Relaxed structures from a DFT study of N on O's site next to a vacancy of Y in Y2O3 (Ia-3)

They can include metastable forms and reference structures, such as a clean host or a free molecule. Learned potentials proposed many of the starting structures, and made any amorphous part.

A periodic cell (NO95Y63, charge +2), relaxed in HSE06:
159
Lattice="0 -10.5872 -10.5872 10.5872 0 10.5872 -10.5872 -10.5872 0" pbc="T T T"
O -1.613 -11.863 -9.44
O -4.146 -14.278 -9.312
O -6.563 -17.019 -8.955
Y -2.655 -13.223 -7.96
Y -0.344 -10.587 -7.951
Y -7.939 -18.532 -7.939
Y -4.946 -15.883 -7.944
O -6.564 -14.606 -6.886
O -4.156 -11.76 -6.854
O 1.269 -9.434 -6.905
O -6.455 -19.571 -6.567
O -4.121 -17.485 -6.563
O -1.191 -12.195 -6.578
O -1.608 -9.329 -6.463
O -8.986 -17.137 -6.449
O -3.687 -14.606 -6.438
Y -5.195 -13.306 -5.558
Y -0.003 -7.951 -5.64
Y -2.656 -16.204 -5.279
Y -7.942 -15.522 -5.299
Y -2.653 -10.93 -5.283
Y 2.646 -10.249 -5.301
Y -5.295 -18.534 -4.962
Y -0.007 -13.233 -4.957
O -3.65 -19.899 -4.166
O -6.9 -17.144 -4.152
O -1.611 -14.59 -4.124
O 1.603 -11.859 -4.132
O -3.661 -9.336 -4.132
O -1.197 -17.424 -4.002
O -6.438 -14.305 -4.007
O -4.115 -12.216 -3.998
O 1.165 -8.984 -4.031
O -1.159 -6.9 -4.024
O -4.03 -17.047 -3.691
O 1.265 -14.713 -3.69
O -9.33 -14.62 -3.721
O -1.265 -11.738 -3.694
O 4.037 -9.431 -3.698
Y 0.346 -10.582 -2.655
Y 5.645 -10.59 -2.659
Y -2.658 -7.946 -2.653
Y 2.65 -7.947 -2.669
Y -2.661 -18.512 -2.638
Y -5.616 -15.909 -2.643
Y -0.338 -15.857 -2.622
Y -7.857 -13.305 -2.56
Y -2.634 -13.217 -2.628
Y 2.645 -13.231 -2.643
Y -4.947 -10.562 -2.63
Y -0.353 -5.307 -2.643
O -1.289 -20.022 -1.609
O 1.253 -17.018 -1.584
O -4.019 -14.727 -1.601
O -6.549 -11.788 -1.595
O 4.031 -11.73 -1.58
O -1.258 -9.424 -1.595
O 1.275 -6.438 -1.627
O -9.41 -12.192 -1.379
O -1.156 -14.272 -1.255
O 6.454 -8.983 -1.29
O 4.135 -6.897 -1.28
O -1.159 -3.692 -1.282
O -1.617 -17.152 -1.158
O -6.889 -14.624 -1.154
O 1.159 -12.178 -1.24
O 6.902 -11.857 -1.167
O 1.614 -9.309 -1.17
O -4.101 -8.972 -1.232
O -1.59 -6.557 -1.156
O 3.685 -14.591 -1.14
O -3.666 -11.863 -1.113
Y 0.009 -7.947 -0.352
Y 0.004 -18.508 -0.335
Y -5.265 -13.229 -0.328
Y 5.29 -13.23 -0.337
Y 2.656 -16.25 -0.031
Y -2.655 -15.55 0
Y -7.928 -10.922 -0.015
Y 2.649 -10.904 -0.011
Y -2.66 -10.214 -0.014
Y 7.946 -10.247 -0.004
Y 2.628 -5.641 -0.024
Y -2.647 -4.947 -0.004
Y -0.029 -13.25 0.316
Y -5.291 -7.93 0.348
Y 5.322 -7.923 0.297
Y 0.004 -2.643 0.321
O 1.585 -14.598 1.129
O 3.68 -9.269 1.128
O 1.594 -4.032 1.135
O -1.615 -11.868 1.166
O -6.884 -9.313 1.152
O -3.665 -6.559 1.188
O 6.896 -6.575 1.153
O 1.158 -17.481 1.277
O -4.141 -14.298 1.277
O -6.446 -12.193 1.273
O 4.112 -12.167 1.349
O -1.126 -9.006 1.286
O 9.419 -8.988 1.266
O 1.192 -6.922 1.277
O -1.278 -14.724 1.599
O -3.995 -9.414 1.64
O 6.558 -9.437 1.577
O 4.046 -6.41 1.577
O -1.273 -4.123 1.601
O 1.269 -1.166 1.563
O 1.281 -11.675 1.681
Y 2.595 -13.328 2.524
Y 0.318 -15.918 2.639
Y -2.699 -13.273 2.644
Y -0.461 -10.709 2.569
Y -5.635 -10.583 2.646
Y 4.978 -10.475 2.611
Y 2.828 -7.798 2.619
Y 0.334 -5.304 2.639
Y 2.65 -2.653 2.634
Y -2.62 -7.923 2.655
Y 7.937 -7.943 2.658
Y 5.66 -5.297 2.672
O -4.008 -11.731 3.697
O 9.311 -6.462 3.687
O -1.276 -6.431 3.722
O 4.02 -4.148 3.689
O 4.212 -8.908 3.884
O 1.153 -14.271 3.993
O -1.2 -12.247 3.994
O 6.455 -6.903 4.024
O 1.149 -3.722 4.011
O -1.37 -9.349 4.142
O 1.599 -6.668 4.132
O 6.894 -4.028 4.147
O 3.689 -1.278 4.128
O 3.367 -11.793 4.515
N 2.26 -11.421 4.957
Y 5.288 -2.642 4.956
Y -0.036 -7.847 5.108
Y -2.621 -10.934 5.295
Y 7.892 -5.697 5.303
Y 2.648 -4.945 5.304
Y -0.141 -13.363 5.579
Y 5.211 -8.016 5.662
O 1.986 -11.816 6.103
O 3.661 -6.542 6.443
O 8.946 -4.055 6.441
O 4.126 -3.674 6.565
O 6.498 -1.592 6.556
O 0.986 -8.917 6.661
O -1.159 -11.794 6.841
O 6.542 -6.475 6.913
O 4.162 -9.28 7.137
Y 2.638 -7.982 7.887
Y 4.938 -5.311 7.939
Y 0.298 -10.487 7.967
Y 7.934 -2.653 7.958
O 6.559 -4.118 8.986
O 4.132 -6.872 9.341
O 1.576 -9.319 9.459

A periodic cell (NO95Y63, charge +1, net moment 1 μB), relaxed in HSE06:
159
Lattice="0 -10.5872 -10.5872 10.5872 0 10.5872 -10.5872 -10.5872 0" pbc="T T T"
O -1.615 -11.86 -9.438
O -4.148 -14.276 -9.311
O -6.561 -17.034 -8.955
Y -2.67 -13.218 -7.951
Y -0.35 -10.589 -7.952
Y -7.94 -18.54 -7.945
Y -4.957 -15.875 -7.936
O -6.581 -14.66 -6.896
O -4.139 -11.744 -6.864
O 1.268 -9.447 -6.905
O -6.453 -19.577 -6.567
O -4.125 -17.484 -6.56
O -1.19 -12.197 -6.576
O -8.983 -17.17 -6.452
O -1.609 -9.335 -6.464
O -3.715 -14.588 -6.436
Y -5.276 -13.258 -5.578
Y -0.005 -7.957 -5.642
Y -2.677 -16.186 -5.278
Y -7.946 -15.551 -5.3
Y -2.663 -10.934 -5.284
Y 2.646 -10.249 -5.3
Y -5.293 -18.537 -4.958
Y -0.011 -13.229 -4.954
O -3.652 -19.901 -4.162
O -6.899 -17.163 -4.146
O -1.613 -14.584 -4.123
O 1.602 -11.858 -4.133
O -3.652 -9.328 -4.132
O -1.211 -17.408 -4.004
O -6.431 -14.323 -4.02
O -4.13 -12.212 -4.004
O 1.163 -8.988 -4.028
O -1.153 -6.899 -4.023
O -4.034 -17.05 -3.687
O -9.315 -14.682 -3.702
O 1.263 -14.71 -3.69
O -1.27 -11.737 -3.691
O 4.037 -9.439 -3.695
Y 5.649 -10.593 -2.655
Y 2.649 -7.952 -2.661
Y -0.345 -5.297 -2.651
Y -2.655 -18.517 -2.638
Y -5.627 -15.905 -2.645
Y -0.342 -15.853 -2.617
Y -7.866 -13.259 -2.638
Y -2.647 -13.216 -2.633
Y 2.645 -13.226 -2.64
Y -4.946 -10.554 -2.631
Y 0.344 -10.584 -2.65
Y -2.653 -7.938 -2.649
O -1.275 -20.028 -1.616
O 1.254 -16.997 -1.568
O -4.023 -14.728 -1.602
O -6.543 -11.777 -1.599
O 4.03 -11.726 -1.58
O -1.256 -9.424 -1.59
O 1.273 -6.452 -1.619
O -9.409 -12.189 -1.381
O -1.162 -14.269 -1.254
O 6.453 -8.98 -1.285
O 4.131 -6.9 -1.273
O -1.157 -3.69 -1.279
O -1.617 -17.154 -1.157
O -6.902 -14.61 -1.179
O 1.157 -12.185 -1.249
O 6.902 -11.853 -1.165
O 1.611 -9.315 -1.167
O -4.091 -8.969 -1.226
O 3.686 -14.579 -1.141
O -3.666 -11.862 -1.112
O -1.59 -6.557 -1.149
Y 0.009 -18.516 -0.343
Y -5.28 -13.232 -0.34
Y 5.286 -13.22 -0.324
Y 0.011 -7.945 -0.346
Y 2.656 -16.226 -0.007
Y -2.658 -15.549 0.001
Y -7.928 -10.926 -0.027
Y 2.646 -10.913 0
Y -2.654 -10.217 -0.005
Y 7.944 -10.243 -0.002
Y 2.627 -5.624 -0.036
Y -2.648 -4.942 -0.003
Y -0.015 -13.253 0.328
Y -5.29 -7.925 0.347
Y 5.313 -7.934 0.312
Y 0.004 -2.635 0.315
O -6.879 -9.321 1.148
O 3.656 -9.27 1.148
O 1.591 -4.023 1.137
O 1.589 -14.583 1.161
O -1.612 -11.866 1.181
O -3.662 -6.558 1.188
O 6.891 -6.579 1.156
O 1.165 -17.49 1.273
O -4.143 -14.296 1.276
O -6.448 -12.198 1.271
O -1.121 -9.006 1.298
O 9.415 -8.984 1.266
O 1.185 -6.906 1.279
O 4.099 -12.167 1.355
O -1.282 -14.73 1.599
O 1.259 -11.673 1.645
O -3.993 -9.413 1.644
O 6.537 -9.448 1.589
O 4.042 -6.398 1.573
O -1.276 -4.116 1.601
O 1.268 -1.161 1.562
Y 0.321 -15.923 2.638
Y -2.69 -13.273 2.649
Y 2.57 -13.261 2.633
Y -0.444 -10.713 2.593
Y -5.634 -10.584 2.642
Y 2.822 -7.782 2.624
Y 0.328 -5.292 2.638
Y 2.647 -2.648 2.632
Y 4.931 -10.485 2.664
Y -2.62 -7.919 2.657
Y 7.923 -7.95 2.666
Y 5.662 -5.295 2.675
O -4.011 -11.732 3.696
O 9.311 -6.473 3.688
O -1.287 -6.415 3.723
O 4.018 -4.145 3.688
O 4.236 -8.839 3.881
O 1.128 -14.339 4.007
O -1.202 -12.247 4.001
O 6.472 -6.881 4.034
O 1.148 -3.711 4.012
O 1.591 -6.65 4.135
O 6.89 -4.021 4.149
O 3.687 -1.277 4.126
O -1.374 -9.34 4.152
O 3.401 -11.87 4.446
N 2.158 -11.51 4.85
Y 5.288 -2.638 4.954
Y -0.042 -7.831 5.109
Y -2.617 -10.938 5.299
Y 7.918 -5.671 5.306
Y 2.647 -4.936 5.305
Y -0.041 -13.3 5.584
Y 5.221 -7.992 5.672
O 1.901 -11.925 6.107
O 3.668 -6.518 6.447
O 8.981 -4.029 6.44
O 4.125 -3.663 6.564
O 6.494 -1.593 6.555
O 0.981 -8.851 6.682
O -1.178 -11.766 6.851
O 6.557 -6.454 6.918
O 4.189 -9.229 7.172
Y 0.338 -10.49 7.922
Y 2.643 -7.955 7.897
Y 4.943 -5.294 7.945
Y 7.953 -2.647 7.946
O 6.563 -4.108 8.989
O 4.139 -6.848 9.351
O 1.589 -9.315 9.453

A periodic cell (NO95Y63, net moment 2 μB), relaxed in HSE06:
159
Lattice="0 -10.5872 -10.5872 10.5872 0 10.5872 -10.5872 -10.5872 0" pbc="T T T"
O -1.613 -11.856 -9.437
O -4.142 -14.273 -9.307
O -6.572 -17.032 -8.953
Y -2.653 -13.231 -7.956
Y -0.35 -10.585 -7.951
Y -7.939 -18.541 -7.94
Y -4.952 -15.891 -7.945
O -6.565 -14.645 -6.878
O -4.164 -11.78 -6.85
O 1.266 -9.443 -6.899
O -6.455 -19.574 -6.565
O -4.142 -17.481 -6.566
O -1.199 -12.189 -6.576
O -1.61 -9.334 -6.457
O -8.981 -17.163 -6.443
O -3.676 -14.62 -6.441
Y -5.197 -13.334 -5.567
Y -0.005 -7.957 -5.633
Y -2.609 -16.258 -5.301
Y -7.941 -15.543 -5.294
Y -2.662 -10.939 -5.281
Y 2.647 -10.249 -5.294
Y -5.289 -18.544 -4.955
Y -0.005 -13.229 -4.952
O -3.684 -19.921 -4.131
O -6.901 -17.163 -4.145
O -1.61 -14.603 -4.146
O 1.605 -11.855 -4.13
O -3.651 -9.335 -4.134
O -1.183 -17.464 -4.037
O -6.419 -14.337 -4.002
O -4.12 -12.227 -4.008
O 1.161 -8.987 -4.024
O -1.152 -6.893 -4.023
O -4.024 -17.06 -3.698
O 1.265 -14.701 -3.687
O -9.318 -14.641 -3.709
O -1.271 -11.742 -3.693
O 4.027 -9.444 -3.689
Y -2.637 -18.52 -2.671
Y -0.342 -15.894 -2.662
Y -5.611 -15.93 -2.637
Y -7.848 -13.316 -2.575
Y -2.631 -13.237 -2.631
Y 2.642 -13.227 -2.635
Y -4.941 -10.563 -2.634
Y 0.342 -10.584 -2.642
Y 5.643 -10.585 -2.638
Y 2.645 -7.954 -2.648
Y -2.654 -7.943 -2.648
Y -0.343 -5.303 -2.643
O -1.287 -20.023 -1.589
O 1.253 -17.012 -1.575
O -4.019 -14.739 -1.602
O -6.546 -11.79 -1.608
O 4.026 -11.735 -1.553
O -1.262 -9.423 -1.611
O 1.278 -6.445 -1.636
O -9.399 -12.191 -1.398
O -1.159 -14.295 -1.274
O 1.148 -12.187 -1.263
O 6.457 -8.979 -1.275
O 4.133 -6.911 -1.28
O -1.152 -3.686 -1.281
O -1.616 -17.161 -1.166
O -6.886 -14.626 -1.16
O 6.906 -11.856 -1.152
O 1.603 -9.318 -1.152
O -4.1 -8.974 -1.243
O -1.594 -6.546 -1.161
O 3.687 -14.588 -1.132
O -3.675 -11.875 -1.136
Y 0.004 -18.503 -0.333
Y -5.26 -13.237 -0.332
Y 5.284 -13.228 -0.321
Y 0.001 -7.936 -0.334
Y 2.653 -16.246 -0.022
Y -2.647 -15.554 -0.001
Y -7.923 -10.923 -0.027
Y 2.629 -10.923 0.026
Y -2.647 -10.232 -0.001
Y 7.939 -10.232 0
Y 2.64 -5.658 0.02
Y -2.647 -4.944 0
Y -0.033 -13.237 0.331
Y -5.296 -7.935 0.333
Y 5.288 -7.916 0.333
Y 0.009 -2.64 0.32
O -1.619 -11.875 1.135
O 3.71 -9.311 1.113
O 1.607 -4.001 1.131
O 1.592 -14.626 1.158
O -6.897 -9.317 1.151
O -1.194 -8.974 1.241
O 1.162 -6.859 1.247
O 6.908 -6.574 1.165
O -3.699 -6.547 1.159
O 1.16 -17.498 1.279
O -4.135 -14.295 1.273
O -6.442 -12.187 1.262
O 9.422 -8.978 1.275
O 4.105 -12.192 1.395
O -1.275 -14.739 1.601
O 1.253 -11.791 1.609
O -4.032 -9.423 1.61
O 6.578 -9.436 1.59
O 4.04 -6.424 1.574
O -1.271 -4.106 1.595
O 1.267 -1.147 1.551
Y 0.317 -15.93 2.636
Y 2.555 -13.317 2.572
Y -2.664 -13.237 2.63
Y -5.636 -10.583 2.641
Y -0.354 -10.563 2.633
Y 4.997 -10.463 2.607
Y -2.64 -7.943 2.646
Y 0.353 -5.301 2.647
Y 2.651 -2.64 2.634
Y 2.666 -7.967 2.714
Y 7.93 -7.934 2.67
Y 5.635 -5.307 2.661
O 1.113 -9.249 3.422
O -4.023 -11.742 3.692
O -1.264 -6.454 3.668
O 9.317 -6.472 3.697
O 4.028 -4.114 3.686
O 4.324 -8.899 3.88
O 1.127 -14.335 4
O -1.175 -12.227 4.006
O 6.476 -6.876 4.037
O 1.153 -3.657 4.008
O -1.643 -9.336 4.132
O 1.623 -6.524 4.142
O 6.903 -4.015 4.145
O 3.688 -1.267 4.129
O 3.131 -12.009 4.753
Y 0.072 -8.005 4.924
Y 5.298 -2.642 4.951
Y -2.632 -10.939 5.28
Y 7.902 -5.671 5.3
Y 2.646 -4.923 5.293
Y -0.098 -13.335 5.564
N 2.308 -12.018 5.687
Y 5.221 -8.004 5.662
O 3.669 -6.524 6.445
O 8.969 -4.033 6.44
O 4.14 -3.657 6.578
O 6.493 -1.602 6.575
O 0.969 -8.904 6.705
O -1.128 -11.78 6.848
O 6.557 -6.454 6.919
O 4.18 -9.249 7.164
Y 2.626 -7.968 7.873
Y 4.939 -5.301 7.939
Y 0.293 -10.462 7.983
Y 7.946 -2.644 7.955
O 6.564 -4.106 8.991
O 4.13 -6.86 9.339
O 1.582 -9.311 9.475

A periodic cell (NO95Y63, charge +2), relaxed in DD-r2SCAN (26.7% exact exchange):
159
Lattice="0 -10.5661 -10.5661 10.5661 0 10.5661 -10.5661 -10.5661 0" pbc="T T T"
O -1.611 -11.838 -9.42
O -4.139 -14.248 -9.292
O -6.552 -16.984 -8.936
Y -7.925 -18.494 -7.923
Y -4.938 -15.85 -7.926
Y -2.653 -13.195 -7.942
Y -0.343 -10.566 -7.934
O -6.55 -14.578 -6.871
O 1.266 -9.414 -6.89
O -4.149 -11.736 -6.839
O -6.443 -19.53 -6.552
O -1.191 -12.17 -6.564
O -4.113 -17.448 -6.548
O -8.969 -17.102 -6.436
O -3.682 -14.575 -6.425
O -1.606 -9.31 -6.449
Y -0.004 -7.935 -5.626
Y -5.19 -13.275 -5.544
Y -2.653 -16.168 -5.266
Y -7.926 -15.494 -5.288
Y -2.649 -10.906 -5.271
Y 2.64 -10.229 -5.289
Y -5.285 -18.496 -4.952
Y -0.008 -13.205 -4.947
O -3.643 -19.858 -4.156
O -6.887 -17.108 -4.142
O -1.609 -14.56 -4.114
O 1.6 -11.835 -4.122
O -3.655 -9.317 -4.122
O -1.195 -17.389 -3.992
O -6.428 -14.274 -3.999
O -4.108 -12.191 -3.988
O 1.161 -8.964 -4.021
O -1.158 -6.886 -4.014
O -4.023 -17.012 -3.682
O 1.261 -14.683 -3.682
O -9.312 -14.592 -3.711
O -1.264 -11.713 -3.685
O 4.029 -9.412 -3.689
Y 5.631 -10.568 -2.652
Y 2.644 -7.93 -2.662
Y -2.656 -18.475 -2.631
Y -5.605 -15.876 -2.636
Y -0.337 -15.825 -2.615
Y -7.844 -13.276 -2.558
Y -2.629 -13.19 -2.62
Y 2.639 -13.204 -2.636
Y 0.343 -10.56 -2.648
Y -4.939 -10.543 -2.623
Y -2.654 -7.929 -2.646
Y -0.351 -5.295 -2.637
O -1.286 -19.982 -1.607
O 1.249 -16.987 -1.583
O -4.011 -14.697 -1.597
O -6.536 -11.764 -1.592
O 4.022 -11.706 -1.577
O -1.256 -9.405 -1.59
O 1.272 -6.425 -1.622
O -9.393 -12.168 -1.376
O 6.44 -8.965 -1.285
O 4.126 -6.883 -1.276
O -1.157 -3.684 -1.279
O -1.614 -17.117 -1.154
O -6.876 -14.594 -1.151
O -1.154 -14.243 -1.25
O 1.156 -12.153 -1.236
O 6.888 -11.833 -1.164
O 1.61 -9.29 -1.166
O -4.094 -8.954 -1.228
O -1.588 -6.543 -1.152
O 3.676 -14.562 -1.136
O -3.659 -11.839 -1.109
Y 0.002 -18.473 -0.333
Y -5.257 -13.203 -0.324
Y 5.279 -13.203 -0.334
Y 0.009 -7.93 -0.349
Y 2.648 -16.216 -0.029
Y -2.65 -15.519 0.002
Y -7.912 -10.897 -0.015
Y 2.644 -10.879 -0.01
Y -2.654 -10.195 -0.011
Y 7.929 -10.227 -0.004
Y 2.624 -5.627 -0.022
Y -2.644 -4.939 -0.003
Y -0.028 -13.221 0.317
Y -5.281 -7.913 0.346
Y 5.31 -7.907 0.298
Y 0.003 -2.637 0.319
O 1.581 -14.571 1.129
O 3.671 -9.251 1.129
O 1.59 -4.023 1.134
O -1.61 -11.842 1.167
O -6.872 -9.294 1.152
O 6.882 -6.56 1.153
O -3.658 -6.545 1.187
O 1.153 -17.446 1.275
O -4.133 -14.268 1.276
O -6.434 -12.168 1.271
O 4.105 -12.143 1.348
O -1.123 -8.986 1.286
O 9.398 -8.969 1.264
O 1.188 -6.908 1.277
O -1.275 -14.692 1.599
O -3.987 -9.394 1.638
O 6.542 -9.418 1.577
O 4.038 -6.398 1.576
O -1.272 -4.113 1.599
O 1.265 -1.162 1.561
O 1.281 -11.652 1.68
Y 2.594 -13.301 2.523
Y 0.315 -15.884 2.634
Y -2.693 -13.244 2.639
Y -0.455 -10.683 2.569
Y -5.623 -10.56 2.642
Y 4.965 -10.458 2.61
Y 2.816 -7.785 2.618
Y 0.331 -5.29 2.634
Y 2.643 -2.646 2.63
Y -2.615 -7.907 2.652
Y 7.919 -7.927 2.654
Y 5.645 -5.286 2.668
O -3.999 -11.706 3.691
O -1.274 -6.417 3.716
O 9.29 -6.448 3.682
O 4.011 -4.138 3.681
O 4.192 -8.896 3.883
O 1.153 -14.239 3.987
O -1.195 -12.219 3.988
O 6.437 -6.892 4.018
O 1.146 -3.711 4.004
O -1.372 -9.327 4.134
O 1.595 -6.648 4.125
O 6.88 -4.02 4.14
O 3.682 -1.274 4.121
O 3.352 -11.776 4.507
N 2.253 -11.401 4.948
Y 5.277 -2.636 4.949
Y -0.035 -7.828 5.098
Y -2.616 -10.908 5.285
Y 7.875 -5.683 5.294
Y 2.642 -4.935 5.293
Y -0.137 -13.333 5.567
Y 5.199 -8.001 5.65
O 1.977 -11.798 6.087
O 3.653 -6.528 6.431
O 8.928 -4.046 6.429
O 6.486 -1.588 6.543
O 0.986 -8.903 6.642
O 4.118 -3.666 6.553
O -1.157 -11.769 6.829
O 6.527 -6.462 6.9
O 4.147 -9.269 7.118
Y 0.3 -10.471 7.948
Y 2.631 -7.966 7.872
Y 4.928 -5.3 7.924
Y 7.919 -2.647 7.941
O 6.545 -4.109 8.968
O 4.122 -6.862 9.322
O 1.573 -9.301 9.439

A periodic cell (NO95Y63, charge +1, net moment 1 μB), relaxed in DD-r2SCAN (26.7% exact exchange):
159
Lattice="0 -10.5661 -10.5661 10.5661 0 10.5661 -10.5661 -10.5661 0" pbc="T T T"
O -1.612 -11.837 -9.42
O -4.14 -14.249 -9.293
O -6.548 -17 -8.937
Y -7.924 -18.504 -7.93
Y -4.948 -15.844 -7.92
Y -2.667 -13.192 -7.935
Y -0.348 -10.569 -7.937
O -6.566 -14.631 -6.883
O -4.132 -11.721 -6.85
O 1.265 -9.428 -6.892
O -6.44 -19.537 -6.554
O -1.189 -12.173 -6.563
O -4.116 -17.45 -6.546
O -1.607 -9.318 -6.451
O -8.966 -17.135 -6.44
O -3.709 -14.558 -6.423
Y -5.27 -13.228 -5.566
Y -0.006 -7.942 -5.629
Y -2.673 -16.151 -5.266
Y -7.93 -15.522 -5.29
Y -2.658 -10.912 -5.274
Y 2.64 -10.23 -5.29
Y -5.283 -18.5 -4.949
Y -0.011 -13.203 -4.946
O -3.645 -19.862 -4.154
O -6.886 -17.128 -4.137
O -1.61 -14.555 -4.115
O 1.598 -11.835 -4.125
O -3.644 -9.31 -4.124
O -1.209 -17.374 -3.996
O -6.42 -14.294 -4.013
O -4.123 -12.189 -3.996
O 1.161 -8.97 -4.02
O -1.151 -6.886 -4.015
O -4.027 -17.017 -3.68
O -9.296 -14.652 -3.694
O 1.26 -14.681 -3.683
O -1.268 -11.714 -3.683
O 4.029 -9.42 -3.688
Y 5.636 -10.572 -2.65
Y 2.644 -7.936 -2.655
Y -2.648 -18.482 -2.633
Y -5.615 -15.873 -2.639
Y -0.34 -15.822 -2.613
Y -7.851 -13.23 -2.636
Y -2.641 -13.191 -2.627
Y 2.64 -13.201 -2.635
Y 0.341 -10.563 -2.645
Y -4.937 -10.535 -2.625
Y -2.647 -7.924 -2.643
Y -0.342 -5.287 -2.646
O -1.27 -19.991 -1.616
O 1.251 -16.966 -1.568
O -4.015 -14.7 -1.6
O -6.529 -11.755 -1.595
O 4.022 -11.703 -1.578
O -1.254 -9.406 -1.586
O 1.27 -6.44 -1.616
O -9.39 -12.167 -1.378
O -1.161 -14.241 -1.25
O 6.44 -8.963 -1.282
O 4.122 -6.888 -1.271
O -1.155 -3.683 -1.276
O -1.613 -17.121 -1.155
O -6.888 -14.582 -1.177
O 1.154 -12.161 -1.246
O 6.889 -11.83 -1.164
O 1.608 -9.298 -1.165
O -4.082 -8.953 -1.224
O 3.678 -14.552 -1.139
O -3.658 -11.84 -1.109
O -1.587 -6.544 -1.146
Y 0.008 -18.482 -0.343
Y -5.27 -13.208 -0.337
Y 5.276 -13.194 -0.323
Y 0.011 -7.929 -0.344
Y 2.65 -16.194 -0.007
Y -2.653 -15.521 0.001
Y -7.911 -10.903 -0.028
Y 2.641 -10.891 -0.001
Y -2.647 -10.201 -0.003
Y 7.927 -10.225 -0.004
Y 2.623 -5.612 -0.036
Y -2.643 -4.934 -0.003
Y -0.015 -13.226 0.327
Y -5.278 -7.911 0.344
Y 5.3 -7.921 0.312
Y 0.003 -2.629 0.311
O -6.865 -9.303 1.146
O 3.647 -9.253 1.147
O 1.588 -4.016 1.135
O 1.585 -14.559 1.158
O -1.606 -11.842 1.18
O 6.877 -6.567 1.154
O -3.655 -6.546 1.186
O 1.161 -17.457 1.27
O -4.135 -14.269 1.273
O -6.434 -12.174 1.268
O -1.116 -8.989 1.298
O 9.395 -8.966 1.262
O 1.182 -6.893 1.277
O 4.093 -12.145 1.352
O -1.279 -14.7 1.597
O 1.26 -11.653 1.642
O -3.984 -9.395 1.641
O 6.522 -9.431 1.587
O 4.034 -6.388 1.57
O -1.274 -4.107 1.598
O 1.265 -1.159 1.558
Y 0.319 -15.891 2.632
Y -2.684 -13.246 2.643
Y 2.57 -13.24 2.623
Y -0.436 -10.69 2.593
Y -5.621 -10.564 2.637
Y 2.811 -7.769 2.621
Y 0.325 -5.28 2.632
Y 2.641 -2.643 2.627
Y 4.918 -10.468 2.663
Y -2.614 -7.905 2.654
Y 7.906 -7.937 2.66
Y 5.648 -5.286 2.669
O -4.002 -11.709 3.687
O 9.291 -6.461 3.68
O -1.284 -6.402 3.716
O 4.01 -4.136 3.679
O 4.221 -8.824 3.877
O 1.129 -14.304 3.998
O -1.197 -12.221 3.993
O 6.455 -6.872 4.027
O 1.146 -3.701 4.004
O -1.375 -9.32 4.144
O 1.588 -6.63 4.126
O 6.877 -4.014 4.141
O 3.68 -1.274 4.118
O 3.381 -11.85 4.436
N 2.149 -11.471 4.848
Y 5.279 -2.634 4.945
Y -0.041 -7.813 5.098
Y -2.611 -10.914 5.288
Y 7.901 -5.659 5.296
Y 2.641 -4.927 5.293
Y -0.04 -13.273 5.573
Y 5.211 -7.976 5.659
O 1.893 -11.895 6.1
O 3.661 -6.505 6.434
O 8.963 -4.022 6.427
O 6.481 -1.591 6.541
O 4.117 -3.655 6.551
O 0.98 -8.833 6.664
O -1.176 -11.744 6.837
O 6.543 -6.442 6.905
O 4.177 -9.217 7.154
Y 0.343 -10.475 7.9
Y 2.638 -7.939 7.882
Y 4.935 -5.284 7.929
Y 7.937 -2.642 7.929
O 6.549 -4.1 8.97
O 4.13 -6.838 9.331
O 1.588 -9.299 9.432
